Relaxed structures from a DFT study of these cases:
- a 2-atom Mn cluster on bare cubic TaN(100), distorted
- a single Mn adatom on bare cubic TaN(100), distorted
- a 3-atom Mn cluster on bare cubic TaN(100), distorted
- a 4-atom Mn cluster on bare cubic TaN(100), distorted
- a 5-atom Mn cluster on bare cubic TaN(100), distorted
- a 6-atom Mn cluster on bare cubic TaN(100), distorted

They can include metastable forms and reference structures, such as a clean host or a free molecule. Learned potentials proposed many of the starting structures, and made any amorphous part.

A slab (Mn3N48Ta48, net moment 12.4 μB), relaxed in RPBE with the first 32 atoms held:
99
Lattice="12.4087 0 0 0 12.4087 0 0 0 23.4" pbc="T T F"
N 0 0 2
N 3.102 0 2
N 6.204 0 2
N 9.307 0 2
Ta 1.551 1.551 2
Ta 4.653 1.551 2
Ta 7.755 1.551 2
Ta 10.858 1.551 2
N 0 3.102 2
N 3.102 3.102 2
N 6.204 3.102 2
N 9.307 3.102 2
Ta 1.551 4.653 2
Ta 4.653 4.653 2
Ta 7.755 4.653 2
Ta 10.858 4.653 2
N 0 6.204 2
N 3.102 6.204 2
N 6.204 6.204 2
N 9.307 6.204 2
Ta 1.551 7.755 2
Ta 4.653 7.755 2
Ta 7.755 7.755 2
Ta 10.858 7.755 2
N 0 9.306 2
N 3.102 9.306 2
N 6.204 9.306 2
N 9.307 9.306 2
Ta 1.551 10.858 2
Ta 4.653 10.858 2
Ta 7.755 10.858 2
Ta 10.858 10.858 2
Ta 2.938 0 4.185
Ta 9.181 0 4.176
N 4.633 1.383 4.162
N 10.85 1.397 4.192
N 1.567 1.721 4.177
N 7.765 1.704 4.201
Ta 3.272 3.1 4.18
Ta 9.441 3.107 4.167
N 1.56 4.476 4.167
N 7.757 4.502 4.18
N 4.641 4.822 4.161
N 10.865 4.803 4.164
Ta 2.937 6.204 4.183
Ta 9.172 6.204 4.162
N 4.641 7.586 4.161
N 10.864 7.605 4.164
N 1.56 7.933 4.166
N 7.757 7.906 4.18
Ta 3.272 9.308 4.18
Ta 9.441 9.302 4.167
N 1.567 10.687 4.176
N 7.765 10.703 4.201
N 4.633 11.025 4.162
N 10.851 11.011 4.192
Ta 0.101 0 4.292
Ta 6.303 0 4.291
Ta 6.096 3.102 4.261
Ta 12.291 3.09 4.306
Ta 0.113 6.204 4.278
Ta 6.314 6.204 4.294
Ta 6.096 9.306 4.26
Ta 12.291 9.318 4.305
Ta 1.489 1.537 6.309
Ta 4.731 1.494 6.31
N 9.252 3.098 6.34
Ta 1.505 4.65 6.298
Ta 4.707 4.681 6.295
N 9.353 6.204 6.317
Ta 4.707 7.727 6.295
Ta 1.506 7.759 6.298
N 9.252 9.31 6.34
Ta 1.489 10.872 6.309
Ta 4.731 10.914 6.31
N 9.309 0 6.448
Ta 7.636 1.44 6.379
Ta 10.946 1.613 6.403
Ta 10.989 4.588 6.401
Ta 7.623 4.742 6.414
Ta 7.623 7.666 6.414
Ta 10.989 7.82 6.401
Ta 10.946 10.795 6.402
Ta 7.636 10.969 6.379
N 3.078 0 6.547
N 3.135 3.091 6.482
N 3.071 6.204 6.544
N 3.135 9.317 6.482
N 6.192 3.098 6.648
N 6.192 9.31 6.647
N 0.021 6.204 6.689
N 12.384 0 6.755
N 0.109 3.089 6.782
N 0.109 9.319 6.782
N 6.093 6.204 6.863
N 6.149 0 6.982
Mn 9.344 3.369 8.347
Mn 9.326 6.204 8.346
Mn 9.344 9.038 8.347

A slab (Mn3N48Ta48, net moment 9 μB), relaxed in r2SCAN+rVV10 with the first 32 atoms held:
99
Lattice="12.4087 0 0 0 12.4087 0 0 0 23.4" pbc="T T F"
N 0 0 2
N 3.102 0 2
N 6.204 0 2
N 9.307 0 2
Ta 1.551 1.551 2
Ta 4.653 1.551 2
Ta 7.755 1.551 2
Ta 10.858 1.551 2
N 0 3.102 2
N 3.102 3.102 2
N 6.204 3.102 2
N 9.307 3.102 2
Ta 1.551 4.653 2
Ta 4.653 4.653 2
Ta 7.755 4.653 2
Ta 10.858 4.653 2
N 0 6.204 2
N 3.102 6.204 2
N 6.204 6.204 2
N 9.307 6.204 2
Ta 1.551 7.755 2
Ta 4.653 7.755 2
Ta 7.755 7.755 2
Ta 10.858 7.755 2
N 0 9.306 2
N 3.102 9.306 2
N 6.204 9.306 2
N 9.307 9.306 2
Ta 1.551 10.858 2
Ta 4.653 10.858 2
Ta 7.755 10.858 2
Ta 10.858 10.858 2
Ta 9.173 0.005 4.14
N 4.644 1.352 4.118
N 10.847 1.397 4.143
N 1.631 1.729 4.107
N 7.802 1.759 4.107
Ta 9.48 3.133 4.113
N 1.604 4.466 4.125
N 4.603 4.856 4.112
Ta 9.141 6.192 4.126
N 4.58 7.557 4.115
N 10.81 7.599 4.147
N 7.786 7.938 4.13
N 1.595 7.952 4.088
Ta 9.447 9.352 4.131
N 1.552 10.681 4.111
N 7.696 10.684 4.068
N 4.71 11.054 4.084
N 10.896 11.058 4.121
Ta 2.934 12.392 4.144
Ta 0.158 0.018 4.201
Ta 6.381 0.012 4.246
Ta 3.322 3.103 4.154
Ta 6.086 3.116 4.221
Ta 12.335 3.108 4.225
N 7.769 4.481 4.165
N 10.855 4.849 4.154
Ta 0.138 6.214 4.18
Ta 2.881 6.206 4.162
Ta 6.293 6.204 4.239
Ta 3.285 9.321 4.162
Ta 6.019 9.293 4.205
Ta 12.305 9.306 4.216
Ta 7.687 1.518 6.2
Ta 1.454 1.613 6.22
Ta 4.795 1.593 6.221
Ta 10.991 1.652 6.241
Ta 11.008 4.539 6.246
Ta 1.456 4.578 6.231
Ta 4.764 4.649 6.222
Ta 7.623 7.641 6.231
Ta 4.755 7.675 6.227
Ta 1.442 7.798 6.204
Ta 10.954 7.854 6.234
Ta 1.428 10.794 6.229
Ta 11.017 10.778 6.237
Ta 8.01 10.929 6.247
Ta 7.661 4.734 6.25
Ta 4.401 10.816 6.261
N 3.051 0.041 6.36
N 9.416 0.071 6.382
N 3.152 3.106 6.416
N 9.334 3.128 6.373
N 3.065 6.182 6.364
N 9.296 6.208 6.36
N 3.047 9.214 6.41
N 9.353 9.269 6.387
N 6.218 9.34 6.47
N 6.189 12.309 6.508
N 12.407 0.012 6.583
N 12.373 6.201 6.555
N 6.274 3.114 6.653
N 6.166 6.182 6.833
N 0.046 3.095 6.893
N 0.02 9.281 6.894
Mn 6.214 10.751 7.908
Mn 4.525 10.797 9.479
Mn 7.853 10.804 9.518

A slab (Mn3N48Ta48, net moment 8.8 μB), relaxed in RPBE with the first 32 atoms held:
99
Lattice="12.4087 0 0 0 12.4087 0 0 0 23.4" pbc="T T F"
N 0 0 2
N 3.102 0 2
N 6.204 0 2
N 9.307 0 2
Ta 1.551 1.551 2
Ta 4.653 1.551 2
Ta 7.755 1.551 2
Ta 10.858 1.551 2
N 0 3.102 2
N 3.102 3.102 2
N 6.204 3.102 2
N 9.307 3.102 2
Ta 1.551 4.653 2
Ta 4.653 4.653 2
Ta 7.755 4.653 2
Ta 10.858 4.653 2
N 0 6.204 2
N 3.102 6.204 2
N 6.204 6.204 2
N 9.307 6.204 2
Ta 1.551 7.755 2
Ta 4.653 7.755 2
Ta 7.755 7.755 2
Ta 10.858 7.755 2
N 0 9.306 2
N 3.102 9.306 2
N 6.204 9.306 2
N 9.307 9.306 2
Ta 1.551 10.858 2
Ta 4.653 10.858 2
Ta 7.755 10.858 2
Ta 10.858 10.858 2
N 7.768 1.716 4.137
N 4.639 7.576 4.15
N 1.585 7.913 4.141
N 1.578 10.693 4.148
N 7.749 10.697 4.106
N 4.667 11.029 4.116
Ta 9.165 0.011 4.179
N 4.654 1.379 4.165
N 10.861 1.387 4.169
N 1.59 1.705 4.154
Ta 3.269 3.107 4.205
Ta 9.448 3.096 4.199
N 1.58 4.493 4.156
N 7.785 4.492 4.17
N 4.628 4.832 4.187
N 10.838 4.815 4.194
Ta 0.11 6.206 4.231
Ta 2.934 6.196 4.205
Ta 9.149 6.195 4.192
N 10.824 7.596 4.192
N 7.763 7.922 4.16
Ta 3.267 9.301 4.204
Ta 9.441 9.315 4.178
Ta 12.326 9.299 4.247
N 10.855 11.024 4.178
Ta 0.126 12.404 4.245
Ta 2.956 12.406 4.183
Ta 6.12 3.118 4.255
Ta 12.334 3.103 4.263
Ta 6.307 6.192 4.264
Ta 6.071 9.324 4.313
Ta 6.348 12.395 4.298
Ta 1.454 1.619 6.309
Ta 7.658 1.644 6.308
Ta 10.97 1.644 6.318
Ta 4.771 1.669 6.328
Ta 1.457 4.587 6.313
Ta 4.758 4.614 6.339
Ta 7.659 4.637 6.331
Ta 10.971 4.564 6.332
Ta 4.74 7.734 6.304
Ta 7.655 7.683 6.309
Ta 1.459 7.807 6.301
Ta 10.977 7.843 6.328
Ta 1.429 10.779 6.308
Ta 11.021 10.767 6.328
N 3.057 0.031 6.424
N 9.378 0.049 6.426
N 3.077 6.188 6.449
N 9.3 6.195 6.446
Ta 4.466 10.823 6.387
Ta 7.965 10.896 6.374
N 3.124 3.116 6.543
N 9.321 3.126 6.536
N 3.067 9.249 6.537
N 9.354 9.27 6.49
N 6.205 0.003 6.636
N 12.406 0.007 6.684
N 12.388 6.2 6.677
N 6.216 9.314 6.733
N 6.182 6.199 6.84
N 0.022 3.103 7
N 6.221 3.113 7.008
N 0.022 9.281 7.065
Mn 6.228 10.88 8.029
Mn 4.66 11.036 9.669
Mn 7.763 11.076 9.692

A slab (Mn4N48Ta48, net moment 13.8 μB), relaxed in PBEsol with the first 32 atoms held:
100
Lattice="12.4087 0 0 0 12.4087 0 0 0 23.4" pbc="T T F"
N 0 0 2
N 3.102 0 2
N 6.204 0 2
N 9.307 0 2
Ta 1.551 1.551 2
Ta 4.653 1.551 2
Ta 7.755 1.551 2
Ta 10.858 1.551 2
N 0 3.102 2
N 3.102 3.102 2
N 6.204 3.102 2
N 9.307 3.102 2
Ta 1.551 4.653 2
Ta 4.653 4.653 2
Ta 7.755 4.653 2
Ta 10.858 4.653 2
N 0 6.204 2
N 3.102 6.204 2
N 6.204 6.204 2
N 9.307 6.204 2
Ta 1.551 7.755 2
Ta 4.653 7.755 2
Ta 7.755 7.755 2
Ta 10.858 7.755 2
N 0 9.306 2
N 3.102 9.306 2
N 6.204 9.306 2
N 9.307 9.306 2
Ta 1.551 10.858 2
Ta 4.653 10.858 2
Ta 7.755 10.858 2
Ta 10.858 10.858 2
Ta 6.343 0.007 4.142
N 4.647 1.399 4.133
N 10.851 1.381 4.111
N 1.573 1.717 4.125
N 7.759 1.723 4.116
N 1.553 4.485 4.114
N 7.77 4.49 4.12
N 4.657 4.825 4.112
N 10.851 4.81 4.123
N 4.644 7.583 4.133
N 10.851 7.603 4.118
N 1.555 7.915 4.12
N 7.764 7.925 4.108
Ta 3.255 9.296 4.129
Ta 6.048 9.292 4.13
N 1.558 10.693 4.133
N 7.742 10.694 4.123
N 4.657 11.015 4.098
N 10.859 11.031 4.115
Ta 2.952 12.403 4.13
Ta 0.136 0.001 4.193
Ta 9.159 0.001 4.18
Ta 3.256 3.107 4.155
Ta 6.077 3.1 4.193
Ta 9.454 3.102 4.162
Ta 12.287 3.095 4.18
Ta 0.12 6.204 4.191
Ta 2.971 6.205 4.162
Ta 6.326 6.217 4.193
Ta 9.169 6.207 4.166
Ta 9.441 9.32 4.168
Ta 12.288 9.318 4.186
Ta 1.442 1.54 6.237
Ta 10.88 1.548 6.205
Ta 7.799 1.566 6.224
Ta 4.697 4.636 6.202
Ta 10.902 4.65 6.222
Ta 1.503 4.687 6.205
Ta 7.717 4.671 6.208
Ta 1.458 7.653 6.228
Ta 7.786 7.654 6.216
Ta 10.889 7.744 6.209
Ta 10.881 10.861 6.204
N 6.236 0.036 6.321
N 3.078 0.057 6.282
Ta 4.698 1.668 6.304
Ta 4.694 7.701 6.324
N 3.021 9.248 6.279
N 6.297 9.27 6.295
Ta 4.654 10.843 6.298
Ta 1.435 10.904 6.311
Ta 7.86 10.901 6.3
N 3.082 3.126 6.423
N 9.347 0.026 6.511
N 9.33 3.125 6.486
N 3.093 6.181 6.459
N 9.329 6.167 6.505
N 9.33 9.284 6.465
N 12.399 9.292 6.524
N 12.352 0.012 6.591
N 6.251 3.126 6.55
N 12.403 3.111 6.576
N 6.208 6.182 6.57
N 12.366 6.177 6.63
Mn 5.97 9.54 8.145
Mn 3.353 9.554 8.127
Mn 3.338 12.182 8.144
Mn 5.944 12.144 8.175

A slab (Mn4N48Ta48, net moment 0.2 μB), relaxed in PBEsol with the first 32 atoms held:
100
Lattice="12.4087 0 0 0 12.4087 0 0 0 23.4" pbc="T T F"
N 0 0 2
N 3.102 0 2
N 6.204 0 2
N 9.307 0 2
Ta 1.551 1.551 2
Ta 4.653 1.551 2
Ta 7.755 1.551 2
Ta 10.858 1.551 2
N 0 3.102 2
N 3.102 3.102 2
N 6.204 3.102 2
N 9.307 3.102 2
Ta 1.551 4.653 2
Ta 4.653 4.653 2
Ta 7.755 4.653 2
Ta 10.858 4.653 2
N 0 6.204 2
N 3.102 6.204 2
N 6.204 6.204 2
N 9.307 6.204 2
Ta 1.551 7.755 2
Ta 4.653 7.755 2
Ta 7.755 7.755 2
Ta 10.858 7.755 2
N 0 9.306 2
N 3.102 9.306 2
N 6.204 9.306 2
N 9.307 9.306 2
Ta 1.551 10.858 2
Ta 4.653 10.858 2
Ta 7.755 10.858 2
Ta 10.858 10.858 2
N 1.546 1.714 4.039
N 4.652 1.382 4.126
N 10.855 1.383 4.143
N 7.739 1.729 4.112
Ta 12.252 3.096 4.131
N 1.539 4.494 4.124
N 7.741 4.481 4.108
N 4.647 4.83 4.115
N 10.87 4.823 4.134
N 4.657 7.58 4.113
N 10.852 7.584 4.113
N 1.558 7.936 4.105
N 7.764 7.919 4.114
N 1.563 10.686 4.129
N 7.768 10.691 4.11
N 4.65 11.025 4.123
N 10.839 11.027 4.121
Ta 0.135 12.395 4.149
Ta 2.954 12.398 4.13
Ta 6.336 0.009 4.178
Ta 9.165 0.014 4.173
Ta 3.242 3.101 4.158
Ta 6.047 3.102 4.197
Ta 9.438 3.102 4.208
Ta 0.149 6.205 4.17
Ta 2.957 6.21 4.178
Ta 6.347 6.199 4.171
Ta 9.167 6.197 4.165
Ta 3.239 9.314 4.175
Ta 6.074 9.304 4.188
Ta 9.449 9.307 4.183
Ta 12.293 9.323 4.199
Ta 1.556 1.503 6.198
Ta 7.76 1.57 6.202
Ta 7.764 4.635 6.199
Ta 4.688 4.662 6.224
Ta 1.55 7.745 6.194
Ta 4.683 7.788 6.202
Ta 7.738 7.768 6.206
Ta 10.885 7.79 6.2
Ta 10.846 10.749 6.229
Ta 4.744 10.765 6.234
Ta 7.729 10.84 6.197
Ta 4.735 1.602 6.309
Ta 10.712 1.614 6.319
N 12.397 3.146 6.279
Ta 10.746 4.597 6.256
Ta 1.591 4.768 6.287
Ta 1.496 10.824 6.314
N 3.176 12.333 6.292
N 12.304 12.388 6.343
N 3.122 3.15 6.362
N 12.379 6.203 6.448
N 6.221 0.003 6.484
N 6.224 3.126 6.546
N 6.224 6.208 6.513
N 9.299 6.226 6.489
N 3.143 6.256 6.493
N 3.116 9.305 6.477
N 9.288 9.28 6.537
N 9.287 12.38 6.467
N 9.222 3.114 6.609
N 0.011 9.271 6.564
N 6.242 9.274 6.607
Mn 2.85 0.281 8.136
Mn 0.24 2.844 8.119
Mn 0.298 0.408 8.174
Mn 2.748 2.714 8.176

A slab (Mn4N48Ta48, net moment 2.1 μB), relaxed in PBEsol with the first 32 atoms held:
100
Lattice="12.4087 0 0 0 12.4087 0 0 0 23.4" pbc="T T F"
N 0 0 2
N 3.102 0 2
N 6.204 0 2
N 9.307 0 2
Ta 1.551 1.551 2
Ta 4.653 1.551 2
Ta 7.755 1.551 2
Ta 10.858 1.551 2
N 0 3.102 2
N 3.102 3.102 2
N 6.204 3.102 2
N 9.307 3.102 2
Ta 1.551 4.653 2
Ta 4.653 4.653 2
Ta 7.755 4.653 2
Ta 10.858 4.653 2
N 0 6.204 2
N 3.102 6.204 2
N 6.204 6.204 2
N 9.307 6.204 2
Ta 1.551 7.755 2
Ta 4.653 7.755 2
Ta 7.755 7.755 2
Ta 10.858 7.755 2
N 0 9.306 2
N 3.102 9.306 2
N 6.204 9.306 2
N 9.307 9.306 2
Ta 1.551 10.858 2
Ta 4.653 10.858 2
Ta 7.755 10.858 2
Ta 10.858 10.858 2
N 7.737 4.525 4.018
Ta 9.169 0.003 4.14
N 4.654 1.377 4.117
N 10.835 1.396 4.138
N 1.566 1.713 4.107
N 7.766 1.722 4.135
Ta 3.279 3.093 4.147
Ta 6.045 3.116 4.138
Ta 9.451 3.102 4.136
N 1.568 4.467 4.105
N 10.863 4.82 4.128
Ta 2.932 6.198 4.149
Ta 9.169 6.233 4.125
N 4.579 7.622 4.093
N 10.863 7.595 4.134
N 1.574 7.946 4.111
Ta 9.425 9.291 4.136
Ta 3.254 9.365 4.119
N 1.542 10.708 4.114
N 7.751 10.686 4.111
N 10.852 11.019 4.12
N 4.669 11.052 4.106
Ta 0.121 0.011 4.206
Ta 2.957 0 4.157
Ta 6.342 0.016 4.226
Ta 12.292 3.094 4.207
N 4.601 4.801 4.181
Ta 0.127 6.199 4.207
Ta 6.25 6.223 4.247
N 7.74 7.908 4.177
Ta 6.07 9.291 4.182
Ta 12.296 9.312 4.217
Ta 7.82 4.625 6.139
Ta 1.508 1.539 6.198
Ta 4.66 1.495 6.226
Ta 10.995 1.577 6.243
Ta 1.52 4.642 6.19
Ta 1.454 7.771 6.198
Ta 4.636 7.796 6.238
Ta 10.939 7.872 6.249
Ta 10.919 10.806 6.203
Ta 1.473 10.864 6.211
Ta 4.7 10.913 6.187
Ta 7.705 10.904 6.197
Ta 7.719 1.409 6.289
N 3.146 3.132 6.339
N 6.147 3.086 6.296
Ta 11.011 4.574 6.292
N 9.363 6.271 6.261
N 9.38 3.002 6.4
Ta 4.847 4.929 6.435
N 3.05 6.212 6.411
Ta 7.508 7.62 6.424
N 3.086 9.347 6.384
N 9.277 9.297 6.361
N 9.338 12.389 6.417
N 12.394 6.213 6.525
N 6.212 9.352 6.496
N 3.061 12.394 6.484
N 6.177 12.382 6.617
N 12.401 12.396 6.599
N 0.09 3.082 6.652
N 0.04 9.335 6.671
N 5.737 6.687 7.474
Mn 6.478 3.286 8.136
Mn 9.19 5.952 8.104
Mn 8.884 3.528 8.209
Mn 6.909 5.56 8.196

A slab (Mn4N48Ta48, net moment 3.6 μB), relaxed in PBEsol with the first 32 atoms held:
100
Lattice="12.4087 0 0 0 12.4087 0 0 0 23.4" pbc="T T F"
N 0 0 2
N 3.102 0 2
N 6.204 0 2
N 9.307 0 2
Ta 1.551 1.551 2
Ta 4.653 1.551 2
Ta 7.755 1.551 2
Ta 10.858 1.551 2
N 0 3.102 2
N 3.102 3.102 2
N 6.204 3.102 2
N 9.307 3.102 2
Ta 1.551 4.653 2
Ta 4.653 4.653 2
Ta 7.755 4.653 2
Ta 10.858 4.653 2
N 0 6.204 2
N 3.102 6.204 2
N 6.204 6.204 2
N 9.307 6.204 2
Ta 1.551 7.755 2
Ta 4.653 7.755 2
Ta 7.755 7.755 2
Ta 10.858 7.755 2
N 0 9.306 2
N 3.102 9.306 2
N 6.204 9.306 2
N 9.307 9.306 2
Ta 1.551 10.858 2
Ta 4.653 10.858 2
Ta 7.755 10.858 2
Ta 10.858 10.858 2
Ta 9.151 0 4.14
N 4.641 1.374 4.113
N 10.838 1.379 4.135
N 1.569 1.719 4.109
N 7.757 1.714 4.13
Ta 3.261 3.1 4.149
Ta 9.463 3.123 4.14
N 1.553 4.472 4.099
N 7.749 4.495 4.138
N 4.651 4.834 4.099
N 10.863 4.81 4.133
Ta 2.943 6.206 4.148
Ta 9.148 6.182 4.137
N 4.635 7.587 4.108
N 10.854 7.593 4.131
N 1.563 7.932 4.113
N 7.774 7.927 4.135
Ta 3.26 9.313 4.148
Ta 9.462 9.305 4.14
N 1.563 10.687 4.114
N 7.76 10.681 4.12
N 4.64 11.028 4.114
N 10.853 11.034 4.12
Ta 2.944 12.401 4.148
Ta 0.117 0.005 4.195
Ta 6.084 3.107 4.181
Ta 12.265 3.088 4.191
Ta 0.119 6.199 4.18
Ta 6.348 6.217 4.192
Ta 6.086 9.302 4.195
Ta 12.288 9.31 4.208
Ta 6.324 12.405 4.207
Ta 1.522 1.521 6.191
Ta 4.697 1.533 6.195
N 9.262 3.076 6.212
Ta 4.649 4.634 6.188
Ta 1.552 4.672 6.189
N 9.35 6.23 6.205
Ta 1.507 7.775 6.195
Ta 4.683 7.784 6.191
Ta 10.93 10.817 6.206
Ta 1.491 10.863 6.203
Ta 4.712 10.852 6.203
Ta 7.683 10.897 6.206
Ta 7.668 1.448 6.258
Ta 10.959 1.595 6.28
Ta 7.653 7.71 6.28
Ta 10.946 7.856 6.263
N 3.123 3.072 6.446
Ta 11.031 4.607 6.393
Ta 7.58 4.698 6.395
N 3.08 6.234 6.445
N 3.112 9.324 6.446
N 9.302 9.325 6.373
N 3.092 12.39 6.446
N 9.31 12.389 6.375
N 0.125 3.08 6.511
N 6.161 3.079 6.475
N 0.045 6.228 6.472
N 6.078 6.224 6.514
N 12.399 0.003 6.586
N 6.214 9.302 6.585
N 0.046 9.329 6.652
N 6.158 12.385 6.651
Mn 9.325 3.388 8.024
Mn 9.288 5.935 8.017
Mn 7.916 4.67 9.335
Mn 10.733 4.678 9.304

A slab (Mn4N48Ta48, net moment 4 μB), relaxed in PBEsol with the first 32 atoms held:
100
Lattice="12.4087 0 0 0 12.4087 0 0 0 23.4" pbc="T T F"
N 0 0 2
N 3.102 0 2
N 6.204 0 2
N 9.307 0 2
Ta 1.551 1.551 2
Ta 4.653 1.551 2
Ta 7.755 1.551 2
Ta 10.858 1.551 2
N 0 3.102 2
N 3.102 3.102 2
N 6.204 3.102 2
N 9.307 3.102 2
Ta 1.551 4.653 2
Ta 4.653 4.653 2
Ta 7.755 4.653 2
Ta 10.858 4.653 2
N 0 6.204 2
N 3.102 6.204 2
N 6.204 6.204 2
N 9.307 6.204 2
Ta 1.551 7.755 2
Ta 4.653 7.755 2
Ta 7.755 7.755 2
Ta 10.858 7.755 2
N 0 9.306 2
N 3.102 9.306 2
N 6.204 9.306 2
N 9.307 9.306 2
Ta 1.551 10.858 2
Ta 4.653 10.858 2
Ta 7.755 10.858 2
Ta 10.858 10.858 2
Ta 9.156 0.011 4.138
N 4.645 1.384 4.116
N 10.851 1.384 4.134
N 1.546 1.716 4.115
N 7.755 1.717 4.125
Ta 12.222 3.102 4.136
N 1.547 4.488 4.114
N 7.755 4.487 4.124
N 4.645 4.819 4.116
N 10.85 4.82 4.135
Ta 9.157 6.193 4.138
N 4.645 7.583 4.113
N 10.849 7.59 4.107
N 1.576 7.932 4.116
N 7.767 7.926 4.119
Ta 9.46 9.306 4.138
N 1.576 10.68 4.117
N 7.767 10.687 4.119
N 4.645 11.029 4.112
N 10.849 11.022 4.107
Ta 0.133 0.003 4.189
Ta 6.323 0 4.197
Ta 3.241 3.102 4.158
Ta 6.082 3.102 4.196
Ta 9.475 3.102 4.152
Ta 0.133 6.2 4.189
Ta 2.956 6.205 4.161
Ta 6.323 6.204 4.197
Ta 3.271 9.306 4.153
Ta 6.081 9.306 4.186
Ta 12.292 9.306 4.2
Ta 2.957 12.407 4.161
Ta 4.704 1.54 6.205
N 0.067 3.102 6.215
N 9.241 3.102 6.227
Ta 4.704 4.663 6.205
Ta 1.52 7.745 6.199
Ta 4.706 7.748 6.204
Ta 7.68 7.715 6.201
Ta 10.924 7.822 6.2
Ta 10.924 10.792 6.2
Ta 1.52 10.868 6.2
Ta 4.706 10.864 6.204
Ta 7.68 10.897 6.201
Ta 1.568 1.465 6.254
Ta 7.662 1.465 6.255
Ta 1.566 4.739 6.252
Ta 7.661 4.739 6.253
Ta 10.901 1.442 6.416
N 3.124 3.102 6.403
Ta 10.901 4.762 6.418
N 9.297 6.266 6.372
N 3.124 9.306 6.442
N 9.294 9.306 6.41
N 9.297 12.346 6.372
N 6.204 3.102 6.515
N 3.114 6.229 6.492
N 0.004 6.271 6.498
N 0.005 12.343 6.498
N 3.115 12.383 6.493
N 0.052 9.306 6.604
N 6.215 9.306 6.571
N 6.164 6.221 6.658
N 6.165 12.391 6.657
Mn 9.634 3.101 8.026
Mn 12.149 3.101 8.026
Mn 10.904 1.699 9.338
Mn 10.906 4.496 9.345

A slab (Mn4N48Ta48, net moment 5.2 μB), relaxed in PBEsol with the first 32 atoms held:
100
Lattice="12.4087 0 0 0 12.4087 0 0 0 23.4" pbc="T T F"
N 0 0 2
N 3.102 0 2
N 6.204 0 2
N 9.307 0 2
Ta 1.551 1.551 2
Ta 4.653 1.551 2
Ta 7.755 1.551 2
Ta 10.858 1.551 2
N 0 3.102 2
N 3.102 3.102 2
N 6.204 3.102 2
N 9.307 3.102 2
Ta 1.551 4.653 2
Ta 4.653 4.653 2
Ta 7.755 4.653 2
Ta 10.858 4.653 2
N 0 6.204 2
N 3.102 6.204 2
N 6.204 6.204 2
N 9.307 6.204 2
Ta 1.551 7.755 2
Ta 4.653 7.755 2
Ta 7.755 7.755 2
Ta 10.858 7.755 2
N 0 9.306 2
N 3.102 9.306 2
N 6.204 9.306 2
N 9.307 9.306 2
Ta 1.551 10.858 2
Ta 4.653 10.858 2
Ta 7.755 10.858 2
Ta 10.858 10.858 2
N 7.767 10.749 4.01
Ta 9.163 0.069 4.135
N 4.583 1.378 4.129
N 10.88 1.391 4.125
N 1.562 1.732 4.117
Ta 6.052 3.05 4.124
Ta 9.447 3.079 4.143
N 1.548 4.485 4.128
N 7.743 4.476 4.067
N 4.673 4.824 4.074
N 10.851 4.805 4.109
Ta 2.95 6.18 4.136
N 4.646 7.58 4.084
N 10.843 7.587 4.13
N 1.563 7.905 4.114
Ta 3.26 9.301 4.143
Ta 9.482 9.306 4.114
N 1.56 10.668 4.108
N 4.637 11.002 4.141
N 10.855 11.045 4.131
N 7.743 1.721 4.163
Ta 3.252 3.109 4.151
Ta 12.287 3.107 4.202
Ta 0.113 6.192 4.21
Ta 6.37 6.237 4.18
Ta 9.161 6.202 4.169
N 7.81 7.912 4.15
Ta 6.125 9.302 4.203
Ta 12.271 9.307 4.18
Ta 0.125 12.406 4.205
Ta 2.952 12.402 4.159
Ta 6.269 0.033 4.272
Ta 4.646 4.653 6.141
Ta 7.893 10.889 6.123
Ta 1.479 1.505 6.2
Ta 10.933 1.618 6.219
Ta 10.92 4.633 6.198
Ta 1.467 4.681 6.224
Ta 7.793 4.807 6.15
Ta 1.46 7.687 6.207
Ta 4.583 7.699 6.234
Ta 10.934 7.662 6.244
Ta 1.546 10.881 6.191
Ta 4.65 1.482 6.347
N 6.233 3.297 6.285
N 9.359 9.19 6.259
Ta 4.773 10.61 6.343
Ta 11.001 10.867 6.3
N 9.386 0.102 6.376
Ta 7.592 1.599 6.414
N 3.101 3.09 6.379
N 9.3 3.128 6.392
N 9.318 6.25 6.425
Ta 7.456 7.932 6.413
N 3.014 9.269 6.4
N 3.12 12.368 6.402
N 3.046 6.162 6.489
N 6.177 6.182 6.481
N 0.042 9.287 6.502
N 0.005 0.007 6.594
N 0.042 3.112 6.617
N 12.399 6.16 6.689
N 5.702 8.788 7.464
N 6.044 1.267 7.731
Mn 6.4 11.94 7.717
Mn 9.204 9.488 8.095
Mn 8.928 11.962 8.181
Mn 6.876 9.872 8.28
